Relaxed surfaces of GeSeS (Cc)

Miller indices refer to the conventional cell with roughly a = 7.2 Å, b = 23.6 Å, c = 6.8 Å, beta = 121.0°. A slab's termination, or an adsorbate's site, needn't be the most stable one. Unless it was free, the lattice is the bulk crystal's, which may come from another functional.

A (110) slab (12 Ge, 12 S and 12 Se atoms), relaxed in r2SCAN with the first 11 atoms held:
36
Lattice="6.9113 0 0 1.8691 12.2302 0 0 0 25.4992" pbc="T T F"
Se 6.137 5.413 10.771
S 0.778 2.067 11.782
S 4.233 2.184 11.751
Se 4.551 11.002 12.508
S 7.395 8.468 12.562
Se 3.798 7.253 12.937
Ge 5.372 8.967 13.379
Se 2.798 4.026 14.363
Ge 4.052 5.965 14.911
Se 6.253 1.739 14.961
S 6.235 5.492 15.077
Se 6.897 5.883 6.998
Ge 7.649 8.154 7.558
Se 6.042 2.472 8.338
Se 2.599 0.235 8.927
Ge 7.207 4.494 8.864
S 2.485 4.018 9.12
Se 5.427 8.881 9.285
S 1.979 7.73 9.498
Ge 2.489 2.149 10.331
S 7.86 11.5 10.311
Ge 5.677 11.024 10.388
Ge 5.957 1.498 10.482
Ge 7.01 7.568 10.58
Se 2.303 10.499 14.904
S 5.778 9.237 15.563
S 2.885 0.831 16.093
Ge 0.729 0.262 16.174
Ge 6.227 3.654 16.354
Ge 3.683 9.24 16.354
Ge 2.776 3.018 16.487
Se 2.996 7.02 16.76
S 1.044 3.637 17.772
S 4.497 3.625 17.781
S 3.799 10.335 18.337
Se 2.052 11.675 18.347

A (010) slab (6 Ge, 6 S and 6 Se atoms), relaxed in r2SCAN:
18
Lattice="6.9113 0 0 -3.1732 6.1883 0 0 0 25.6947" pbc="T T F"
S 3.551 0.336 6.433
Ge 3.159 2.45 7.004
Se 0.267 5.011 8.048
Se 2.975 2.408 9.354
Ge 3.696 0.238 9.931
S 5.881 0.144 10.453
Se -0.754 5.358 11.627
Ge 5.894 0.952 12.524
S 0.717 2.339 12.811
S 4.173 2.339 12.884
Ge 2.438 0.952 13.171
Se 2.702 5.358 14.067
S 2.426 0.144 15.242
Ge 0.24 0.238 15.763
Se -0.481 2.408 16.341
Se 3.723 5.011 17.647
Ge -0.297 2.45 18.69
S 0.095 0.336 19.262

A (110) slab (24 Ge, 24 S and 24 Se atoms), relaxed in r2SCAN with the first 22 atoms held:
72
Lattice="12.3722 0 0 -2.0882 13.6641 0 0 0 25.9279" pbc="T T F"
Ge 8.551 6.376 10.83
Ge 7.507 13.208 10.83
Ge 11.556 4.633 10.941
Ge 10.512 11.465 10.941
Ge 5.421 4.563 10.963
Ge 4.377 11.395 10.963
Se 3.122 5.042 11.2
Se 2.078 11.874 11.2
S 0.048 3.002 12.211
S -0.357 6.436 12.18
S -0.996 9.834 12.211
S -1.402 13.268 12.18
Se 9.451 0.622 12.937
Se 8.407 7.454 12.937
S 6.332 4.26 12.991
S 5.288 11.092 12.991
Se 5.631 0.8 13.366
Se 4.587 7.632 13.366
Ge 6.519 6.335 13.808
Ge 5.475 13.167 13.808
Se 2.29 1.302 14.791
Se 1.246 8.134 14.791
Se 6.658 1.849 6.45
Se 3.598 4.146 7.412
Se 2.585 11.249 7.413
Ge 5.441 2.815 7.938
Ge 4.957 10.884 7.909
Se 0.156 4.679 8.78
Se -0.885 11.526 8.793
Ge 1.303 10.696 9.299
Se 10.841 0.947 9.363
Ge 2.283 3.803 9.372
Se 9.826 7.753 9.36
S 1.172 8.454 9.544
S 2.175 1.574 9.563
Se 6.446 6.31 9.739
Se 5.383 13.172 9.688
S 4.81 9.577 9.851
S 5.834 2.548 10.091
Ge 0.328 1.306 10.773
S 9.367 4.284 10.791
Ge -0.672 8.154 10.753
S 8.316 11.115 10.758
Se 8.633 2.809 15.293
Ge 4.43 0.461 15.368
Ge 3.405 7.247 15.377
Se -1.467 11.347 15.426
Se -0.579 4.647 15.502
S 3.196 5.02 15.623
Se 7.502 9.679 15.625
S 2.233 11.903 15.659
S 6.862 5.896 15.947
S 5.778 12.855 15.999
Ge 9.664 9.576 16.221
S 11.531 0.891 16.433
Ge 10.613 2.92 16.604
Ge 7.598 1.282 16.77
Ge 1.288 1.283 16.92
Ge 1.361 4.821 16.855
Ge 0.425 11.64 16.904
Ge 0.389 8.152 16.997
Ge 6.609 7.801 17.118
S 10.511 7.816 17.122
Se 5.307 1.719 17.165
Se 4.305 8.472 17.161
S 1.606 3.072 18.227
S 1.137 6.514 18.311
S 0.812 9.944 18.277
S 0 13.344 18.273
S 8.71 1.303 18.738
Se 9.696 3.267 18.773
S 7.556 7.795 18.946

A (11-1) slab (12 Ge, 12 S and 12 Se atoms), relaxed in r2SCAN with the first 11 atoms held:
36
Lattice="6.9544 0 0 -1.9004 12.2254 0 0 0 25.4376" pbc="T T F"
Ge 5.729 5.787 10.564
S 6.015 1.837 10.691
S 0.513 5.136 11.822
S 3.991 5.173 11.832
S 2.537 8.605 12.449
S 5.221 11.146 12.535
Se 1.584 12.209 12.902
Ge 3.209 10.545 13.303
Se 2.527 3.195 14.392
Ge 3.821 1.267 14.87
Se 6.136 1.773 14.965
Se 6.486 1.398 6.987
Ge -1.639 11.335 7.501
Se 5.738 4.776 8.423
Ge -0.029 2.749 8.857
Se 2.302 3.221 9.045
Se 2.303 7.11 9.023
Se 3.18 10.712 9.324
S -0.284 11.738 9.378
Se -1.101 8.14 10.321
Ge 2.251 5.162 10.398
Ge 3.531 8.579 10.428
Ge 4.845 11.999 10.531
Se 0.088 9.083 14.81
Se 5.889 5.632 15.055
S 3.591 10.224 15.48
Se 2.698 6.55 15.991
Ge 0.409 7.126 16.145
Ge 1.481 10.331 16.244
Ge 6.015 3.672 16.39
Ge 2.544 4.248 16.505
S 2.853 0.233 16.614
S 4.257 3.57 17.784
S 0.788 3.74 17.81
S -0.09 7.978 18.173
S 1.521 9.246 18.244

A (20-1) slab (18 Ge, 18 S and 18 Se atoms), relaxed in r2SCAN with the first 23 atoms held:
54
Lattice="11.8319 0 0 -5.9159 11.8323 0 0 0 25.0953" pbc="T T F"
Ge 5.935 2.919 10.565
Ge 4.432 6.211 10.639
Ge 1.523 11.504 10.572
Se -2.391 10.65 10.846
S 9.622 0.061 10.853
S 2.228 5.935 10.916
Se -3.539 7.168 10.889
S 4.095 2.42 11.741
Se 7.931 3.432 11.738
Ge 4.494 0.328 12.379
Ge 7.402 5.621 12.446
Ge -2.926 8.913 12.372
Se 0.579 1.182 12.653
Se -0.568 4.665 12.697
S 5.199 5.897 12.723
S 0.761 11.771 12.661
Se -0.931 8.4 13.545
S 7.066 9.412 13.548
Ge 0.044 2.919 14.18
Ge -4.368 11.504 14.186
Ge -1.459 6.211 14.254
S 3.731 0.061 14.468
S 8.169 5.935 14.531
Se 2.221 7.199 7.306
Se 3.592 10.601 7.254
Se 2.173 3.572 7.523
S 9.832 2.29 7.566
Ge 0.028 2.918 8.293
Ge 10.258 0.428 8.74
Ge 1.608 5.489 8.812
Ge 2.946 8.902 8.777
Se 6.397 1.144 9.043
S 0.567 0.908 9.141
Se 5.421 4.719 9.09
S -0.514 4.901 9.192
Se 4.939 8.406 9.945
S 1.112 9.418 9.939
Se 2.32 7.187 14.515
Se 3.65 10.625 14.47
S 10.074 2.373 15.393
Se 1.996 3.472 15.41
Ge 10.541 0.29 16.018
Ge 3.027 8.911 15.981
Ge 1.392 5.652 16.079
S -5.032 11.755 16.299
S -0.799 5.907 16.358
S 1.217 9.533 17.144
Se 4.978 8.26 17.17
Ge 4.328 6.101 17.755
Ge 1.716 11.526 17.912
S 9.814 0.039 18.109
Se 5.698 4.475 18.085
S 2.134 6.015 18.141
Se 6.116 1.03 18.643
